Relaxed surfaces of Mn4Ir2GaOs (P4/mmm)

Miller indices refer to the conventional cell with roughly a = 3.9 Å, c = 7.3 Å. A slab's termination, or an adsorbate's site, needn't be the most stable one. Unless it was free, the lattice is the bulk crystal's, which may come from another functional.

A (112) slab (5 Ga, 10 Ir, 20 Mn and 5 Os atoms), relaxed in r2SCAN:
40
Lattice="5.415 0 0 0 9.2654 0 0 0 23.2378" pbc="T T F"
Mn 1.343 3.752 7.188
Mn 4.072 3.752 7.188
Ga 2.708 6.076 7.204
Mn 1.337 8.435 7.19
Mn 4.078 8.435 7.19
Ir 0 1.487 7.265
Os 2.708 1.485 7.286
Ir 0 6.097 7.384
Mn 1.356 2.169 9.382
Mn 4.059 2.169 9.382
Ir 2.708 4.532 9.449
Os 0 9.155 9.391
Ir 2.708 9.168 9.381
Ga 0 4.532 9.496
Mn 1.368 6.891 9.475
Mn 4.047 6.891 9.475
Mn 1.355 0.561 11.55
Mn 4.06 0.561 11.55
Ir 0 2.936 11.619
Ga 2.707 2.936 11.619
Ir 0 7.569 11.619
Os 2.707 7.569 11.619
Mn 1.355 5.311 11.688
Mn 4.06 5.311 11.688
Ga 0 1.34 13.742
Ir 2.707 1.34 13.789
Os 0 5.982 13.847
Mn 1.368 8.246 13.762
Mn 4.047 8.246 13.762
Mn 1.356 3.703 13.855
Mn 4.059 3.703 13.855
Ir 2.707 5.969 13.857
Ir 0 9.041 15.854
Mn 1.343 2.12 16.049
Mn 4.072 2.12 16.05
Ir 0 4.385 15.973
Os 2.707 4.387 15.952
Mn 1.337 6.703 16.048
Mn 4.078 6.702 16.048
Ga 2.707 9.062 16.033

A (001) slab (2 Ga, 4 Ir, 8 Mn and 2 Os atoms), relaxed in r2SCAN with the first 8 atoms held:
16
Lattice="3.829 0 0 0 3.829 0 0 0 27.4772" pbc="T T F"
Mn 1.914 0 10.829
Mn 0 1.914 10.829
Ir 0 0 12.769
Ga 1.914 1.914 12.769
Mn 1.914 0 14.708
Mn 0 1.914 14.708
Os 0 0 16.528
Ir 1.914 1.914 16.528
Mn 1.914 0 7.251
Mn 0 1.914 7.251
Os 0 0 9.018
Ir 1.914 1.914 9.007
Mn 1.914 0 18.369
Mn 0 1.914 18.37
Ir 0 0 20.176
Ga 1.914 1.914 20.386

A (113) slab (12 Ga, 24 Ir, 48 Mn and 12 Os atoms), relaxed in r2SCAN:
96
Lattice="5.415 0 0 0 22.1359 0 0 0 25.415" pbc="T T F"
Ga 2.708 22.068 7.298
Ir 0 0.061 7.407
Mn 1.36 13.604 7.628
Mn 4.055 13.604 7.628
Mn 1.332 2.306 7.705
Mn 4.083 2.306 7.705
Os 0 15.746 8.113
Ir 2.707 15.763 8.079
Ir 0 4.564 8.231
Os 2.707 4.555 8.236
Mn 1.368 17.947 8.446
Mn 4.047 17.947 8.446
Mn 1.344 6.79 8.599
Mn 4.071 6.79 8.599
Ga 0 20.179 8.946
Ir 2.708 20.218 9.022
Ga 2.707 9.052 9.078
Ir 0 9.027 9.267
Mn 1.343 11.341 9.438
Mn 4.072 11.34 9.438
Mn 1.346 0.382 9.597
Mn 4.069 0.381 9.597
Ir 0 13.583 9.836
Os 2.707 13.593 9.836
Os 0 2.625 10.023
Ir 2.707 2.623 9.999
Mn 1.352 15.855 10.28
Mn 4.062 15.855 10.28
Mn 1.36 4.821 10.444
Mn 4.055 4.821 10.444
Ir 0 18.172 10.801
Ga 2.707 18.187 10.852
Ga 0 7.084 11.022
Ir 2.707 7.103 10.973
Mn 1.344 20.491 11.327
Mn 4.071 20.491 11.327
Mn 1.371 9.396 11.464
Mn 4.044 9.396 11.464
Os 0 11.626 11.723
Ir 2.707 11.639 11.717
Ir 0 0.592 11.843
Os 2.707 0.595 11.812
Mn 1.349 13.863 12.095
Mn 4.066 13.863 12.095
Mn 1.358 2.805 12.26
Mn 4.057 2.805 12.26
Ga 0 16.173 12.617
Ir 2.707 16.173 12.616
Ir 0 5.109 12.799
Ga 2.707 5.109 12.798
Mn 1.35 18.477 13.155
Mn 4.065 18.477 13.155
Mn 1.358 7.419 13.32
Mn 4.057 7.419 13.32
Os 0 20.687 13.603
Ir 2.707 20.69 13.572
Ir 0 9.643 13.698
Os 2.707 9.657 13.692
Mn 1.336 11.886 13.951
Mn 4.079 11.886 13.951
Mn 1.363 0.791 14.088
Mn 4.052 0.791 14.088
Ir 0 14.179 14.442
Ga 2.707 14.198 14.393
Ga 0 3.096 14.563
Ir 2.707 3.11 14.614
Mn 1.347 16.461 14.971
Mn 4.068 16.461 14.971
Mn 1.355 5.427 15.135
Mn 4.06 5.427 15.135
Ir 0 18.659 15.416
Os 2.707 18.657 15.392
Os 0 7.689 15.579
Ir 2.707 7.699 15.579
Mn 1.361 20.901 15.818
Mn 4.054 20.901 15.818
Mn 1.365 9.942 15.977
Mn 4.05 9.942 15.977
Ir 2.707 12.255 16.148
Ga 0 12.23 16.337
Ir 0 1.065 16.393
Ga 2.707 1.103 16.469
Mn 1.363 14.492 16.816
Mn 4.051 14.492 16.816
Mn 1.339 3.335 16.969
Mn 4.076 3.335 16.969
Os 0 16.727 17.179
Ir 2.707 16.718 17.184
Ir 0 5.519 17.336
Os 2.707 5.536 17.302
Mn 1.376 18.976 17.71
Mn 4.039 18.976 17.71
Mn 1.348 7.678 17.787
Mn 4.067 7.678 17.787
Ir 2.708 21.221 18.008
Ga 0 21.35 18.117

A (111) slab (8 Ga, 16 Ir, 32 Mn and 8 Os atoms), relaxed in r2SCAN:
64
Lattice="5.415 0 0 0 15.9819 0 0 0 24.5694" pbc="T T F"
Ir 2.707 3.457 7.33
Os 5.414 3.46 7.359
Mn 1.362 1.308 7.864
Mn 4.051 1.306 7.864
Mn 1.326 9.237 7.895
Mn 4.085 9.236 7.899
Ga 2.705 6.954 8.384
Ir 5.413 7.046 8.531
Ga 0 15.044 8.472
Ir 2.708 15.116 8.68
Mn 1.36 12.795 9.043
Mn 4.054 12.796 9.048
Mn 1.35 4.804 9.082
Mn 4.066 4.805 9.083
Ir 2.707 10.633 9.611
Os 5.414 10.627 9.657
Ir 0 2.636 9.768
Os 2.708 2.622 9.775
Mn 1.356 8.399 10.359
Mn 4.058 8.398 10.361
Mn 1.336 0.476 10.478
Mn 4.079 0.476 10.479
Ir 2.707 6.146 11.019
Ir 0.001 14.171 11.007
Ga 0 6.127 11.05
Ga 2.707 14.163 11.098
Mn 1.356 3.84 11.65
Mn 4.059 3.841 11.65
Mn 1.356 11.858 11.568
Mn 4.058 11.858 11.569
Ir 0.001 9.698 12.208
Os 2.707 9.691 12.194
Os 0 1.704 12.375
Ir 2.707 1.698 12.361
Mn 1.352 7.555 12.92
Mn 4.063 7.555 12.92
Mn 1.352 15.519 13.002
Mn 4.065 15.52 13
Ir 0 5.249 13.55
Ga 2.707 5.268 13.519
Ga 0 13.214 13.472
Ir 2.707 13.206 13.562
Mn 1.372 10.92 14.091
Mn 4.044 10.919 14.091
Mn 1.351 2.996 14.21
Mn 4.064 2.997 14.209
Os 0 8.774 14.794
Ir 2.708 8.76 14.801
Os 2.708 0.768 14.913
Ir 0 0.762 14.959
Mn 1.358 6.591 15.487
Mn 4.057 6.59 15.486
Mn 1.348 14.582 15.526
Mn 4.068 14.581 15.521
Ir 5.414 12.261 15.889
Ir 2.709 4.35 16.039
Ga 2.707 12.333 16.097
Ga 0.002 4.441 16.185
Mn 1.382 2.158 16.674
Mn 4.037 2.16 16.671
Mn 1.345 10.087 16.705
Mn 4.071 10.089 16.706
Ir 0.001 7.938 17.239
Os 2.708 7.935 17.211
